Relaxed structures from a DFT study of the I2 stacking fault on (0001) in a random wurtzite Zn0.917Cd0.083O alloy

They can include metastable forms and reference structures, such as a clean host or a free molecule. Learned potentials proposed many of the starting structures, and made any amorphous part.

The alloy (Cd6O72Zn66), relaxed in r2SCAN:
144
Lattice="9.7986 -5.6572 0 0 11.3144 0 1.6331 -0.9429 15.7765" pbc="T T T"
Cd 8.129 6.572 0.233
Zn 6.524 -1.853 0.345
Zn 1.723 0.925 0.268
Zn 8.164 0.94 0.311
Zn 4.923 0.959 0.346
Zn 6.504 3.728 0.321
Zn 9.805 3.714 0.346
Zn 3.279 3.798 0.33
Zn 0.035 3.863 0.281
Zn 1.627 6.614 0.302
Zn 4.84 6.61 0.322
Zn 3.249 9.414 0.355
O 9.81 -1.691 2.247
O 1.813 0.853 2.246
O 6.552 -1.898 2.331
O 4.967 0.926 2.315
O 8.172 0.968 2.294
O 3.261 3.775 2.318
O 6.496 3.75 2.299
O 9.791 3.787 2.328
O 4.849 6.593 2.302
O 1.625 6.666 2.272
O 3.284 9.415 2.334
O 7.976 6.492 2.396
Cd 9.809 -3.771 2.875
Zn 4.908 -0.946 2.934
Zn 8.15 -0.902 2.946
Zn 3.353 1.877 2.914
Zn 6.556 1.889 2.946
Zn 9.793 1.894 2.943
Zn 4.896 4.721 2.942
Zn 1.665 4.8 2.905
Zn 3.247 7.548 2.947
Zn 8.125 4.642 2.991
Zn 6.448 7.548 2.983
Zn 1.654 10.341 2.959
O 4.918 -0.958 4.934
O 8.163 -0.957 4.939
O 3.439 1.798 4.889
O 6.569 1.898 4.922
O 9.776 1.903 4.927
O 4.9 4.735 4.932
O 1.633 4.895 4.874
O 3.236 7.563 4.922
O 9.674 -3.872 5.045
O 1.638 -0.946 4.954
O 8.138 4.682 4.971
O 6.489 7.546 4.968
Zn 6.533 0.019 5.524
Zn 4.859 8.484 5.547
Zn 8.116 -2.835 5.596
Zn 3.289 -0.039 5.585
Zn 9.768 0.03 5.566
Cd 1.675 2.849 5.597
Zn 8.168 2.819 5.608
Zn 4.964 2.855 5.556
Zn 9.776 5.581 5.616
Zn 3.289 5.702 5.574
Zn 6.535 5.666 5.582
Zn 1.608 8.476 5.565
O 6.539 0.164 7.493
O 4.904 2.893 7.54
O 4.752 8.393 7.512
O 8.283 -2.897 7.571
O 3.262 -0.003 7.597
O 9.787 -0.011 7.554
O 8.169 2.855 7.588
O 3.241 5.634 7.559
O 9.815 5.612 7.599
O 6.539 5.669 7.573
O 1.573 8.449 7.55
O 1.673 2.827 7.776
Zn 4.892 1.017 8.144
Zn 9.822 -1.871 8.24
Zn 1.608 0.923 8.243
Zn 8.19 0.978 8.192
Zn 6.541 3.789 8.204
Zn 9.796 3.755 8.248
Zn 1.622 6.577 8.196
Zn 4.875 6.551 8.191
Zn 8.194 6.558 8.215
Zn 3.193 9.394 8.152
Cd 6.495 -1.868 8.258
Zn 3.305 3.792 8.267
O 5.044 1.048 10.108
O 3.247 9.253 10.112
O 9.785 -1.853 10.215
O 1.488 1.002 10.211
O 8.214 0.964 10.172
O 3.286 3.767 10.243
O 6.559 3.79 10.184
O 9.806 3.774 10.23
O 4.895 6.546 10.17
O 1.628 6.557 10.179
O 8.146 6.585 10.202
O 6.513 -1.88 10.457
Zn 8.21 -2.858 10.828
Cd 3.302 -0.018 10.844
Zn 6.586 0.076 10.836
Zn 8.163 2.833 10.822
Zn 1.619 2.865 10.829
Zn 4.941 2.872 10.846
Zn 3.257 5.653 10.841
Zn 6.523 5.653 10.829
Zn 1.611 8.425 10.82
Zn 4.855 8.398 10.839
Zn 9.799 0.007 10.854
Zn 9.753 5.647 10.888
O 8.337 -2.913 12.782
O 9.793 0.003 12.836
O 6.541 0.203 12.792
O 1.669 2.829 12.822
O 4.909 2.865 12.824
O 8.153 2.857 12.8
O 3.236 5.64 12.818
O 6.511 5.653 12.812
O 4.724 8.378 12.796
O 1.618 8.453 12.796
O 9.825 5.635 12.892
O 3.297 -0.016 13.028
Cd 6.525 -1.883 13.41
Zn 9.803 3.722 13.423
Zn 8.148 6.573 13.432
Zn 9.851 -1.88 13.463
Zn 1.651 0.973 13.487
Zn 4.915 1.016 13.514
Zn 8.2 0.997 13.475
Zn 3.28 3.776 13.453
Zn 6.541 3.781 13.471
Zn 4.866 6.545 13.474
Zn 1.63 6.59 13.466
Zn 3.204 9.383 13.516
O 9.788 -1.883 15.447
O 8.172 0.918 15.448
O 9.798 3.556 15.385
O 3.316 3.807 15.435
O 1.629 6.569 15.444
O 4.868 6.614 15.448
O 7.983 6.703 15.388
O 1.784 1.042 15.472
O 4.962 0.984 15.484
O 6.546 3.786 15.458
O 3.247 9.398 15.491
O 6.502 -1.868 15.603

The alloy (Cd6O72Zn66), relaxed in r2SCAN:
144
Lattice="9.7986 -5.6572 0 0 11.3144 0 -1.6331 -0.9429 15.7756" pbc="T T T"
Zn 6.522 -1.852 0.34
Zn 1.725 0.922 0.256
Zn 8.156 0.951 0.287
Zn 6.503 3.731 0.331
Zn 3.274 3.799 0.322
Zn 0.034 3.86 0.288
Zn 1.625 6.604 0.325
Zn 4.832 6.601 0.299
Cd 8.142 6.576 0.262
Zn 0.008 9.372 0.34
Zn 3.246 -1.906 0.358
Zn 4.914 0.966 0.367
O 1.827 0.837 2.228
O 3.285 -1.921 2.337
O 6.546 -1.897 2.327
O 4.945 0.938 2.342
O 8.15 1.005 2.262
O 3.251 3.782 2.305
O 6.506 3.765 2.312
O 0 3.966 2.256
O 1.622 6.636 2.303
O 4.833 6.573 2.273
O -0.007 9.443 2.321
O 8.017 -4.8 2.432
Zn 6.427 -3.782 2.931
Zn 1.656 -0.983 2.947
Zn 4.902 -0.949 2.933
Zn 8.136 -0.862 2.902
Cd 0.063 1.893 2.915
Zn 3.326 1.901 2.928
Zn 4.888 4.715 2.941
Zn -0.017 7.549 2.925
Zn 6.541 1.899 2.964
Zn 8.14 4.652 3.004
Zn 1.657 4.77 2.952
Zn 3.252 7.53 2.959
O 6.366 -3.87 4.894
O 1.649 -0.967 4.941
O 4.889 -0.951 4.934
O 8.147 -0.77 4.873
O 3.299 1.914 4.909
O 6.514 1.91 4.944
O 1.633 4.734 4.939
O 4.877 4.705 4.928
O 3.233 7.53 4.942
O -0.028 7.553 4.905
O 8.177 4.692 4.993
O 0.174 1.791 5.093
Zn 3.263 0.033 5.513
Zn 1.601 8.462 5.531
Zn 4.848 -2.83 5.567
Cd 8.135 -2.824 5.584
Zn 0.026 -0.075 5.65
Zn 6.487 0.034 5.569
Zn 4.902 2.845 5.585
Zn 8.152 2.799 5.587
Zn 1.719 2.87 5.61
Zn 6.514 5.608 5.576
Zn 0.008 5.689 5.566
Zn 3.273 5.661 5.581
O 5.031 -2.9 7.537
O 3.276 0.172 7.485
O 1.499 8.382 7.499
O 6.516 -0.008 7.557
O 8.114 2.784 7.566
O 1.659 2.905 7.587
O 4.912 2.871 7.57
O -0.027 5.631 7.553
O 6.555 5.629 7.563
O 3.282 5.672 7.568
O 0.006 -0.025 7.656
O 8.193 -2.83 7.767
Zn 8.146 -4.734 8.243
Cd 3.242 -1.866 8.236
Zn 6.552 -1.865 8.243
Zn 8.153 0.91 8.202
Zn 1.632 1.02 8.156
Zn 4.924 0.995 8.184
Zn 3.296 3.8 8.222
Zn 6.54 3.772 8.229
Zn 1.611 6.542 8.186
Zn 4.936 6.564 8.206
Zn -0.058 9.368 8.172
Zn 0.03 3.785 8.259
O 1.783 1.049 10.12
O -0.014 9.241 10.129
O 8.018 -4.653 10.21
O 6.515 -1.852 10.216
O 8.159 0.896 10.184
O 4.95 0.968 10.165
O 0.016 3.766 10.238
O 3.302 3.795 10.198
O 6.545 3.78 10.215
O 1.633 6.543 10.166
O 4.882 6.588 10.193
O 3.251 -1.881 10.437
Zn 4.942 -2.858 10.831
Zn 8.15 -2.791 10.828
Cd 0.035 -0.021 10.834
Zn 3.326 0.072 10.831
Zn 4.907 2.835 10.821
Zn 8.139 2.766 10.821
Zn 1.675 2.877 10.842
Zn -0.007 5.651 10.837
Zn 3.262 5.659 10.834
Zn 1.602 8.394 10.84
Zn 6.529 0.007 10.857
Zn 6.487 5.647 10.887
O 5.066 -2.913 12.786
O 8.2 -2.827 12.82
O 6.525 0.004 12.84
O 3.277 0.2 12.786
O 8.147 2.795 12.798
O 1.641 2.867 12.821
O 4.893 2.858 12.798
O -0.03 5.639 12.813
O 3.248 5.657 12.817
O 1.466 8.377 12.797
O 6.559 5.636 12.889
O 0.031 -0.017 13.021
Cd 3.259 -1.878 13.423
Zn 6.538 3.727 13.43
Zn 4.887 6.571 13.439
Zn 8.184 -4.684 13.483
Zn 6.584 -1.881 13.463
Zn 8.166 0.931 13.465
Zn 1.649 1.016 13.505
Zn 4.929 0.999 13.474
Zn 0.012 3.776 13.452
Zn 3.277 3.778 13.463
Zn 1.596 6.543 13.475
Zn -0.059 9.381 13.507
O 6.521 -1.881 15.448
O 4.89 0.924 15.446
O 8.169 0.91 15.444
O 6.529 3.565 15.393
O 0.043 3.807 15.433
O 3.28 3.778 15.448
O 1.591 6.61 15.448
O 4.725 6.696 15.397
O -1.481 1.043 15.468
O 1.696 0.984 15.476
O -0.017 9.394 15.482
O 3.232 -1.862 15.616

The alloy (Cd6O72Zn66), relaxed in r2SCAN:
144
Lattice="9.7986 -5.6572 0 0 11.3144 0 0 1.8857 15.7794" pbc="T T T"
Zn 6.512 -1.86 0.32
Zn 1.717 0.934 0.267
Zn 8.16 0.94 0.306
Zn 6.509 3.727 0.319
Zn 3.288 3.791 0.305
Zn 0.038 3.854 0.287
Zn 1.629 6.603 0.329
Zn 4.842 6.61 0.319
Cd 8.14 6.583 0.275
Zn 0.003 9.379 0.307
Zn 3.241 9.411 0.35
Zn 4.913 0.966 0.367
O 1.8 0.868 2.243
O 6.514 -1.909 2.297
O 4.941 0.937 2.344
O 8.165 0.966 2.292
O 6.519 3.742 2.299
O 3.296 3.762 2.283
O 9.779 3.798 2.281
O 0.018 3.965 2.254
O 1.631 6.628 2.312
O 4.853 6.596 2.299
O 3.264 9.402 2.329
O 8.009 6.525 2.442
Zn 4.888 -0.953 2.923
Zn 8.119 -0.923 2.887
Zn 3.325 1.895 2.947
Zn 9.792 1.914 2.901
Zn 1.702 4.743 2.915
Zn 4.915 4.72 2.918
Zn 1.632 10.343 2.92
Cd 0.039 1.912 2.973
Zn 6.551 1.88 2.962
Zn 8.136 4.652 2.989
Zn 3.253 7.544 2.967
Zn 6.443 7.555 2.994
O 8.027 -1.056 4.853
O 4.863 -0.95 4.921
O 3.296 1.876 4.941
O 6.539 1.868 4.95
O 9.785 2.045 4.871
O 1.81 4.615 4.888
O 4.938 4.733 4.9
O 1.594 10.392 4.904
O 8.144 4.717 4.97
O 6.48 7.544 4.976
O 3.248 7.558 4.951
O 0.018 1.893 5.162
Zn 3.233 -0.014 5.516
Zn 6.497 -0.027 5.543
Zn 4.918 2.858 5.523
Cd 0.006 5.637 5.546
Zn 8.116 -2.868 5.62
Zn 8.139 2.844 5.594
Zn 9.774 5.627 5.614
Zn 3.332 5.676 5.559
Zn 6.532 5.671 5.59
Zn 1.631 8.528 5.569
Zn 4.87 8.507 5.595
Zn 1.697 2.801 5.655
O 3.126 -0.093 7.488
O 6.668 -0.083 7.518
O 4.921 2.996 7.492
O 3.277 5.721 7.541
O 8.169 -2.851 7.602
O 8.155 2.811 7.575
O 9.743 5.608 7.595
O 6.538 5.697 7.578
O 1.599 8.462 7.556
O 4.893 8.506 7.58
O 1.655 2.831 7.657
O 0.036 5.647 7.729
Zn 6.546 -1.921 8.221
Zn 9.777 -1.906 8.241
Zn 1.572 0.9 8.162
Zn 8.192 0.944 8.232
Cd 4.882 0.951 8.227
Zn 9.785 3.736 8.222
Zn 6.566 3.822 8.193
Zn 3.287 3.854 8.166
Zn 1.663 6.612 8.247
Zn 4.91 6.624 8.205
Zn 8.165 6.598 8.241
Zn 3.227 9.385 8.191
O 1.618 0.762 10.123
O 3.423 3.885 10.126
O 6.507 -1.892 10.203
O 9.651 -1.818 10.207
O 8.15 0.972 10.207
O 9.793 3.724 10.201
O 6.586 3.797 10.172
O 1.65 6.595 10.228
O 4.928 6.624 10.185
O 8.174 6.608 10.227
O 3.259 9.377 10.17
O 4.884 0.949 10.431
Zn 3.231 -0.086 10.84
Zn 6.575 -0.023 10.834
Zn 9.785 0.041 10.832
Cd 1.669 2.814 10.827
Zn 4.962 2.9 10.833
Zn 9.775 5.598 10.823
Zn 3.307 5.711 10.849
Zn 6.532 5.666 10.822
Zn 1.627 8.476 10.844
Zn 4.887 8.486 10.831
Zn 8.119 -2.833 10.88
Zn 8.162 2.83 10.859
O 3.097 -0.109 12.797
O 6.7 -0.081 12.788
O 8.158 2.83 12.843
O 4.913 3.03 12.788
O 9.781 5.623 12.803
O 0.036 5.661 12.822
O 3.275 5.698 12.827
O 6.522 5.684 12.8
O 1.605 8.466 12.82
O 4.877 8.485 12.813
O 8.193 -2.846 12.88
O 1.663 2.815 13.012
Zn 6.519 -1.917 13.431
Cd 4.89 0.951 13.42
Zn 8.168 6.561 13.42
Zn 1.575 0.903 13.505
Zn 8.219 0.947 13.47
Zn 0.017 3.8 13.48
Zn 3.282 3.841 13.502
Zn 6.565 3.826 13.48
Zn 1.645 6.605 13.461
Zn 4.912 6.612 13.469
Zn -0.001 9.415 13.468
Zn 3.231 9.372 13.481
O 6.358 -1.796 15.386
O 8.157 6.406 15.382
O 1.682 6.633 15.442
O 1.617 0.92 15.481
O 8.156 0.941 15.455
O 6.531 3.743 15.454
O 3.328 3.805 15.472
O 0.148 3.871 15.461
O 4.921 6.616 15.455
O 0.002 9.389 15.452
O 3.228 9.436 15.457
O 4.859 0.969 15.611

The alloy (Cd6O72Zn66), relaxed in r2SCAN:
144
Lattice="9.7986 -5.6572 0 0 11.3144 0 -1.6331 0.9429 15.773" pbc="T T T"
Cd 8.123 6.573 0.241
Zn 6.515 -1.853 0.341
Zn 1.726 0.924 0.259
Zn 8.162 0.952 0.304
Zn 6.504 3.729 0.315
Zn 3.285 3.794 0.32
Zn 0.032 3.868 0.306
Zn 1.629 6.614 0.311
Zn 4.842 6.608 0.321
Zn 0.008 9.371 0.342
Zn 4.913 0.968 0.366
Zn 3.246 9.412 0.353
O 1.817 0.842 2.234
O 6.528 -1.899 2.323
O 4.942 0.944 2.345
O 8.165 0.998 2.281
O 3.28 3.769 2.303
O 6.508 3.755 2.29
O 0 3.984 2.282
O 4.862 6.586 2.299
O 1.635 6.652 2.285
O -0.005 9.435 2.324
O 3.282 9.398 2.331
O 7.981 6.5 2.408
Zn 4.891 -0.942 2.931
Zn 8.11 -0.87 2.915
Cd 0.023 1.886 2.861
Zn 3.318 1.891 2.944
Zn 4.91 4.716 2.939
Zn 1.692 4.784 2.909
Zn 0.002 7.542 2.941
Zn 1.656 10.332 2.944
Zn 6.548 1.901 2.953
Zn 8.133 4.643 2.983
Zn 3.263 7.534 2.954
Zn 6.447 7.552 2.991
O 4.853 -0.924 4.922
O 7.992 -0.836 4.881
O 3.262 1.882 4.932
O 6.534 1.926 4.925
O 4.94 4.718 4.922
O 1.787 4.791 4.873
O 0.013 7.528 4.924
O 3.288 7.529 4.926
O 1.644 10.341 4.93
O -0.022 1.723 5.026
O 8.166 4.675 4.959
O 6.504 7.556 4.971
Zn 4.921 0.957 5.527
Zn 3.323 3.766 5.546
Zn 3.268 9.398 5.545
Zn 6.463 -1.871 5.566
Zn 1.658 0.899 5.571
Zn 8.152 1.001 5.574
Cd -0.017 3.811 5.591
Zn 6.535 3.776 5.599
Zn 1.656 6.627 5.573
Zn 4.89 6.581 5.586
Zn 8.102 6.553 5.588
Zn 0.011 9.414 5.551
O 1.515 1.015 7.545
O 5.044 1.028 7.501
O 3.293 3.768 7.532
O 3.261 9.253 7.519
O 0.009 9.404 7.535
O 6.496 -1.872 7.554
O 8.206 0.955 7.558
O 6.571 3.798 7.58
O 1.622 6.548 7.557
O 4.901 6.557 7.57
O 8.117 6.612 7.585
O -0.04 3.781 7.777
Zn -0.054 11.293 8.135
Zn 8.096 -2.831 8.227
Zn 6.587 0.008 8.179
Zn 8.18 2.83 8.2
Zn 1.654 2.871 8.19
Zn 4.938 2.87 8.186
Zn 3.262 5.64 8.192
Zn 6.523 5.657 8.241
Zn 1.603 8.427 8.183
Zn 4.915 8.429 8.2
Cd 3.29 -0.015 8.254
Zn -0.004 5.679 8.27
O -0.016 11.146 10.106
O 7.994 -2.753 10.202
O 6.532 0.025 10.166
O 4.95 2.849 10.169
O 8.163 2.794 10.185
O 1.793 2.926 10.155
O -0.001 5.663 10.25
O 3.285 5.672 10.177
O 6.532 5.666 10.23
O 1.625 8.436 10.167
O 4.876 8.472 10.19
O 3.264 -0.003 10.458
Zn 4.964 -0.973 10.821
Cd 0.013 1.882 10.823
Zn 3.336 1.948 10.849
Zn 6.537 1.883 10.836
Zn 4.891 4.718 10.821
Zn 8.143 4.665 10.814
Zn 1.661 4.763 10.845
Zn -0.009 7.546 10.849
Zn 3.253 7.537 10.818
Zn 1.593 10.292 10.832
Zn 8.145 -0.903 10.85
Zn 6.477 7.534 10.892
O 5.081 -1.025 12.776
O 8.199 -0.94 12.834
O 6.527 1.885 12.823
O 3.281 2.081 12.801
O 4.888 4.741 12.798
O 8.15 4.684 12.791
O 1.638 4.755 12.825
O -0.029 7.525 12.823
O 3.246 7.541 12.802
O 1.462 10.265 12.79
O 6.56 7.523 12.893
O 0.024 1.874 13.015
Cd 3.264 -0.005 13.414
Zn 6.537 5.609 13.419
Zn 4.881 8.459 13.425
Zn 8.182 -2.798 13.497
Zn 6.585 0.01 13.475
Zn 8.162 2.821 13.457
Zn 1.648 2.898 13.499
Zn 4.936 2.88 13.473
Zn 0.013 5.664 13.463
Zn 3.274 5.668 13.463
Zn 1.602 8.432 13.471
Zn -0.06 11.273 13.504
O 4.897 2.803 15.446
O 8.166 2.796 15.437
O 6.534 5.446 15.381
O 0.045 5.691 15.445
O 3.283 5.675 15.448
O 1.602 8.497 15.445
O 4.715 8.591 15.38
O 6.521 0.006 15.457
O -1.486 2.933 15.483
O 1.694 2.869 15.471
O -0.019 11.283 15.48
O 3.23 0.028 15.608

The alloy (Cd6O72Zn66), relaxed in r2SCAN:
144
Lattice="9.7986 -5.6572 0 0 11.3144 0 0 -1.8857 15.7755" pbc="T T T"
Zn 6.516 -1.856 0.334
Zn 1.724 0.927 0.257
Zn 8.162 0.955 0.295
Zn 6.506 3.727 0.315
Zn 3.285 3.79 0.314
Zn 0.035 3.862 0.304
Zn 1.628 6.614 0.314
Zn 4.841 6.606 0.324
Cd 8.13 6.576 0.259
Zn 0.005 9.372 0.332
Zn 3.246 -1.904 0.353
Zn 4.914 0.968 0.369
O 1.811 0.849 2.228
O 3.279 -1.912 2.331
O 6.534 -1.9 2.318
O 4.94 0.943 2.346
O 8.165 1.005 2.274
O 6.507 3.748 2.29
O 3.277 3.761 2.294
O 9.784 3.78 2.313
O 0.01 3.973 2.28
O 4.857 6.584 2.306
O 1.636 6.657 2.291
O 7.989 -4.811 2.424
Zn 1.644 -0.978 2.928
Zn 4.895 -0.944 2.925
Zn 8.122 -0.867 2.893
Cd 0.03 1.885 2.901
Zn 3.314 1.887 2.948
Zn 4.905 4.705 2.93
Zn 1.697 4.783 2.904
Zn 0 7.551 2.942
Zn 6.446 -3.762 2.988
Zn 6.546 1.894 2.961
Zn 8.127 4.641 2.987
Zn 3.263 7.543 2.961
O 1.613 -0.961 4.906
O 4.87 -0.937 4.917
O 8.028 -0.821 4.855
O 3.255 1.869 4.934
O 6.52 1.904 4.937
O 4.925 4.692 4.909
O 1.804 4.803 4.868
O 0.011 7.551 4.927
O 3.293 7.562 4.941
O 6.497 -3.758 4.971
O 8.141 4.672 4.963
O 9.785 -3.936 5.07
Zn 3.247 -1.87 5.529
Zn 6.505 -1.859 5.537
Zn 4.906 0.937 5.539
Zn 8.093 -4.763 5.59
Zn 1.666 0.886 5.611
Zn 8.159 1.006 5.576
Zn 3.313 3.748 5.562
Cd 0.002 3.823 5.595
Zn 6.518 3.758 5.6
Zn 9.793 3.779 5.568
Zn 1.658 6.641 5.554
Zn 4.883 6.559 5.554
O 3.128 -1.807 7.506
O 6.677 -1.799 7.509
O 4.938 0.94 7.526
O 4.877 6.417 7.525
O 1.632 6.575 7.536
O 8.106 -4.709 7.582
O 1.619 0.937 7.598
O 8.22 0.983 7.562
O 3.262 3.704 7.55
O 6.537 3.734 7.581
O 9.773 3.8 7.558
O 0.037 3.781 7.772
Zn 1.582 8.464 8.136
Zn 9.755 -5.63 8.178
Cd 4.902 -2.839 8.229
Zn 8.189 -2.841 8.234
Zn 3.289 0.047 8.154
Zn 6.587 0.05 8.175
Zn 4.904 2.805 8.196
Zn 8.178 2.847 8.226
Zn 3.221 5.579 8.179
Zn 6.529 5.6 8.222
Zn 1.657 2.793 8.264
Zn 0.011 5.685 8.257
O 3.422 0.097 10.119
O 1.619 8.32 10.102
O 9.647 -5.571 10.159
O 8.144 -2.809 10.216
O 6.589 0.028 10.162
O 9.795 -0.019 10.235
O 1.649 2.803 10.248
O 4.926 2.84 10.181
O 8.177 2.85 10.216
O 3.25 5.596 10.165
O 6.501 5.643 10.208
O 4.884 -2.83 10.438
Zn 6.57 -3.803 10.842
Cd 1.65 -0.943 10.818
Zn 4.968 -0.878 10.825
Zn 6.541 1.897 10.816
Zn 9.779 1.855 10.833
Zn 1.62 4.692 10.844
Zn 4.879 4.703 10.826
Zn 3.223 7.453 10.827
Zn 9.777 -3.731 10.85
Zn 8.165 -0.943 10.851
Zn 3.311 1.922 10.851
Zn 8.127 4.723 10.872
O 6.699 -3.853 12.795
O 8.158 -0.943 12.838
O 4.913 -0.744 12.781
O 0.033 1.886 12.834
O 3.275 1.923 12.829
O 6.525 1.916 12.795
O 9.782 1.862 12.806
O 1.605 4.69 12.822
O 4.878 4.71 12.809
O 3.093 7.433 12.787
O 8.196 4.7 12.876
O 1.659 -0.955 13.007
Cd 4.885 -2.822 13.418
Zn 8.168 2.792 13.422
Zn 6.516 5.625 13.429
Zn 8.215 -2.821 13.477
Zn 0.017 0.029 13.494
Zn 3.283 0.066 13.497
Zn 6.564 0.055 13.469
Zn 1.647 2.831 13.465
Zn 4.911 2.838 13.466
Zn -0.001 5.649 13.454
Zn 3.232 5.601 13.473
Zn 1.577 8.446 13.507
O 6.526 -0.025 15.442
O 8.163 2.625 15.383
O 1.679 2.863 15.447
O 0.003 5.625 15.436
O 3.236 5.667 15.448
O 6.353 5.754 15.387
O 8.157 -2.824 15.461
O 3.329 0.035 15.466
O 0.147 0.103 15.476
O 4.916 2.844 15.452
O 1.616 8.456 15.482
O 4.864 -2.802 15.611

The alloy (Cd6O72Zn66), relaxed in r2SCAN:
144
Lattice="9.7986 -5.6572 0 0 11.3144 0 1.6331 0.9429 15.7747" pbc="T T T"
Cd 8.131 6.573 0.242
Zn 6.516 -1.855 0.337
Zn 1.723 0.923 0.253
Zn 8.161 0.955 0.304
Zn 6.504 3.729 0.319
Zn 9.808 3.715 0.337
Zn 3.283 3.795 0.317
Zn 0.033 3.865 0.313
Zn 1.63 6.615 0.313
Zn 4.841 6.606 0.315
Zn 4.912 0.967 0.369
Zn 3.248 9.41 0.353
O 1.811 0.842 2.225
O 6.531 -1.906 2.32
O 9.8 -1.681 2.292
O 4.936 0.943 2.347
O 8.164 1.002 2.286
O 3.273 3.773 2.296
O 6.505 3.75 2.296
O 9.798 3.782 2.316
O 4.859 6.581 2.296
O 1.64 6.657 2.285
O 3.284 9.4 2.33
O 7.996 6.495 2.406
Cd 9.829 -3.777 2.893
Zn 4.897 -0.945 2.929
Zn 8.109 -0.871 2.911
Zn 3.307 1.895 2.933
Zn 9.806 1.895 2.935
Zn 4.903 4.712 2.94
Zn 1.692 4.79 2.91
Zn 1.658 10.336 2.945
Zn 6.54 1.894 2.96
Zn 8.137 4.638 2.981
Zn 3.268 7.539 2.959
Zn 6.453 7.538 2.976
O 4.875 -0.931 4.921
O 7.987 -0.831 4.879
O 3.233 1.901 4.912
O 6.507 1.903 4.938
O 9.825 1.898 4.915
O 4.92 4.706 4.923
O 1.782 4.819 4.874
O 3.302 7.551 4.934
O 1.652 10.352 4.929
O 8.167 4.657 4.957
O 6.516 7.517 4.953
O 9.789 -3.94 5.063
Zn 6.477 -1.911 5.544
Zn 4.871 0.953 5.517
Zn 8.166 1.017 5.542
Cd 9.781 -1.837 5.577
Zn 1.672 0.896 5.613
Zn 3.295 3.77 5.562
Zn 6.526 3.766 5.575
Zn 9.823 3.777 5.574
Zn 8.113 6.531 5.601
Zn 4.892 6.572 5.58
Zn 1.664 6.655 5.574
Zn 3.277 9.421 5.552
O 6.523 -2.058 7.52
O 4.758 1.021 7.496
O 8.31 1.047 7.512
O 3.278 9.394 7.536
O 1.624 0.957 7.6
O 3.221 3.773 7.553
O 6.55 3.771 7.553
O 9.849 3.809 7.561
O 4.884 6.534 7.562
O 1.661 6.611 7.558
O 8.155 6.556 7.595
O 9.757 -1.857 7.756
Zn 3.234 -0.042 8.149
Zn 4.887 2.878 8.142
Zn 8.156 -2.896 8.246
Cd 6.538 0.001 8.224
Zn 9.844 0.049 8.242
Zn 1.609 2.833 8.232
Zn 8.212 2.897 8.185
Zn 3.25 5.636 8.211
Zn 6.522 5.637 8.214
Zn 9.804 5.674 8.224
Zn 4.871 8.41 8.181
Zn 1.646 8.486 8.199
O 3.263 -0.186 10.112
O 5.039 2.925 10.108
O 8.134 -2.847 10.235
O 9.795 0.045 10.219
O 1.504 2.899 10.208
O 8.216 2.863 10.169
O 3.258 5.638 10.199
O 6.547 5.667 10.196
O 9.809 5.672 10.22
O 1.629 8.448 10.184
O 4.89 8.421 10.167
O 6.526 0.003 10.435
Zn 4.875 -1.039 10.831
Zn 8.22 -0.967 10.831
Cd 3.3 1.855 10.844
Zn 6.592 1.959 10.821
Zn 8.167 4.732 10.822
Zn 4.916 4.754 10.833
Zn 3.252 7.52 10.827
Zn 6.512 7.528 10.841
Zn 1.613 10.319 10.812
Zn 9.763 -3.772 10.885
Zn 9.797 1.905 10.859
Zn 1.611 4.751 10.854
O 4.733 -1.051 12.789
O 8.339 -1.019 12.789
O 9.791 1.892 12.842
O 6.542 2.089 12.778
O 1.666 4.719 12.836
O 8.156 4.745 12.8
O 4.898 4.753 12.814
O 3.236 7.519 12.807
O 6.509 7.539 12.82
O 1.618 10.34 12.79
O 9.83 -3.789 12.89
O 3.294 1.87 13.028
Zn 8.149 -2.855 13.425
Cd 6.525 0.01 13.415
Zn 9.806 5.613 13.42
Zn 3.209 -0.049 13.505
Zn 9.849 0.012 13.479
Zn 1.651 2.861 13.496
Zn 4.916 2.901 13.501
Zn 8.193 2.885 13.474
Zn 3.278 5.664 13.466
Zn 6.537 5.662 13.462
Zn 4.861 8.43 13.47
Zn 1.635 8.477 13.458
O 7.986 -2.729 15.384
O 8.159 2.803 15.448
O 9.798 5.445 15.382
O 3.309 5.692 15.446
O 6.548 5.67 15.447
O 1.636 8.453 15.438
O 4.867 8.497 15.444
O 9.79 0.007 15.464
O 1.782 2.937 15.481
O 4.962 2.868 15.47
O 3.25 11.281 15.478
O 6.498 0.028 15.609
